Relaxed crystal structures

In3AsTe3 (R3m), relaxed in r2SCAN+rVV10:
{"group": "R3m", "cell": {"a": 8.699, "c": 10.728}, "sites": [["In", "9b", 0.1533, 0.3066, 0.33], ["As", "3a", 0, 0, 0.2157], ["Te", "9b", 0.8497, 0.6994, 0.9239]]}

InGe2As3Te (Cm), relaxed in r2SCAN+rVV10:
{"group": "Cm", "cell": {"a": 7.879, "b": 7.998, "c": 5.882, "beta": 91.23}, "sites": [["In", "2a", 0.51, 0, 0.995], ["Ge", "4b", 0.2368, 0.2638, 0.532], ["Te", "2a", 0.2086, 0, 0.2492], ["As", "2a", 0.7757, 0, 0.2703], ["As", "4b", -0.0077, 0.2131, 0.7797]]}

Ge3As4 (P-43m), relaxed in r2SCAN+rVV10:
{"group": "P-43m", "cell": {"a": 5.435}, "sites": [["Ge", "3c", 0, 0.5, 0.5], ["As", "4e", 0.2194, 0.2194, 0.2194]]}

In3SbTe3 (R3m), relaxed in r2SCAN+rVV10:
{"group": "R3m", "cell": {"a": 8.913, "c": 10.778}, "sites": [["In", "9b", 0.1569, 0.3138, 0.332], ["Sb", "3a", 0, 0, 0.2026], ["Te", "9b", 0.8464, 0.6928, 0.9266]]}

InGa2AsTe3 (Cm), relaxed in r2SCAN+rVV10:
{"group": "Cm", "cell": {"a": 8.382, "b": 8.29, "c": 6.064, "beta": 89.57}, "sites": [["In", "2a", 0.485, 0, 0.01], ["Ga", "4b", 0.2569, 0.2316, 0.4686], ["As", "2a", 0.2161, 0, 0.2259], ["Te", "2a", 0.7817, 0, 0.223], ["Te", "4b", 1.0028, 0.2245, 0.7387]]}

InGa2AsTe3 (Cm), relaxed in r2SCAN+rVV10:
{"group": "Cm", "cell": {"a": 8.359, "b": 8.284, "c": 7.34, "beta": 124.47}, "sites": [["In", "2a", 0.022, 0, 0.014], ["Ga", "4b", 0.4762, 0.2288, 0.4766], ["As", "2a", 0.3984, 0, 0.2309], ["Te", "2a", 0.8324, 0, 0.2338], ["Te", "4b", 0.8583, 0.2783, 0.7473]]}

InGa2AsTe3 (Cm), relaxed in r2SCAN:
{"group": "Cm", "cell": {"a": 8.432, "b": 8.33, "c": 7.422, "beta": 124.53}, "sites": [["In", "2a", 0.022, 0, 0.014], ["Ga", "4b", 0.4769, 0.229, 0.477], ["As", "2a", 0.3969, 0, 0.2338], ["Te", "2a", 0.8368, 0, 0.2358], ["Te", "4b", 0.858, 0.2761, 0.7447]]}
